Relaxed structures: Pm-3m TiRu(110) on Fd-3m Ge(100)

6 cells of TiRu(110) on 5 of Ge(100), with [1-10] along [01-3]; the film is strained by +3.2% and −2.7% in the plane and −0.8% along its normal. The learned potential PET-MAD placed the film on the substrate, for up to three pairs of terminations. DFT then relaxed up to 6 Å on each side of the interface, with the rest of the substrate held and the rest of the film rigid, and the same atoms of each slab alone.

The strained slab of Pm-3m TiRu(110) alone (36 Ru and 36 Ti atoms), relaxed in r2SCAN+rVV10:
72
Lattice="4.0008 8.0016 0 -8.0016 4.0008 0 0 0 24" pbc="T T F"
Ti 1.562 4.141 6.623
Ti -1.105 5.474 6.623
Ti -3.772 6.808 6.623
Ti 3.563 8.142 6.623
Ti 0.896 9.475 6.623
Ti -1.772 10.809 6.623
Ru -0.771 2.807 6.767
Ru -3.439 4.14 6.767
Ru -6.106 5.474 6.767
Ru 1.229 6.808 6.767
Ru -1.438 8.141 6.767
Ru -4.106 9.475 6.767
Ti 0.561 2.14 8.744
Ti -2.106 3.474 8.744
Ti -4.773 4.808 8.744
Ti 2.562 6.141 8.744
Ti -0.105 7.475 8.744
Ti -2.773 8.808 8.744
Ru 0.228 4.807 8.775
Ru -2.439 6.141 8.775
Ru -5.106 7.475 8.775
Ru 2.229 8.808 8.775
Ru -0.438 10.142 8.775
Ru -3.106 11.475 8.775
Ru -0.772 2.807 10.929
Ru -3.439 4.141 10.929
Ti 1.562 4.14 10.914
Ru -6.106 5.474 10.929
Ti -1.106 5.474 10.914
Ti -3.773 6.808 10.914
Ru 1.228 6.808 10.929
Ru -1.439 8.142 10.929
Ti 3.562 8.141 10.914
Ru -4.106 9.475 10.929
Ti 0.895 9.475 10.914
Ti -1.773 10.808 10.914
Ru 0.229 4.808 13.037
Ru -2.438 6.142 13.037
Ru -5.106 7.475 13.037
Ru 2.229 8.809 13.037
Ru -0.438 10.143 13.037
Ru -3.105 11.476 13.037
Ti 0.56 2.139 13.069
Ti -2.107 3.473 13.069
Ti -4.774 4.806 13.069
Ti 2.561 6.14 13.069
Ti -0.106 7.473 13.069
Ti -2.774 8.807 13.069
Ru -0.772 2.808 15.198
Ru -3.44 4.142 15.198
Ru -6.107 5.475 15.198
Ru 1.228 6.809 15.198
Ru -1.439 8.143 15.198
Ru -4.106 9.476 15.198
Ti 1.559 4.14 15.264
Ti -1.109 5.474 15.264
Ti -3.776 6.807 15.264
Ti 3.559 8.141 15.264
Ti 0.892 9.474 15.264
Ti -1.775 10.808 15.264
Ru 0.229 4.812 17.194
Ru -2.438 6.146 17.194
Ru -5.105 7.479 17.194
Ru 2.229 8.813 17.194
Ru -0.438 10.147 17.194
Ru -3.105 11.48 17.194
Ti 0.555 2.142 17.365
Ti -2.112 3.475 17.365
Ti -4.779 4.809 17.365
Ti 2.555 6.142 17.365
Ti -0.112 7.476 17.365
Ti -2.779 8.81 17.365
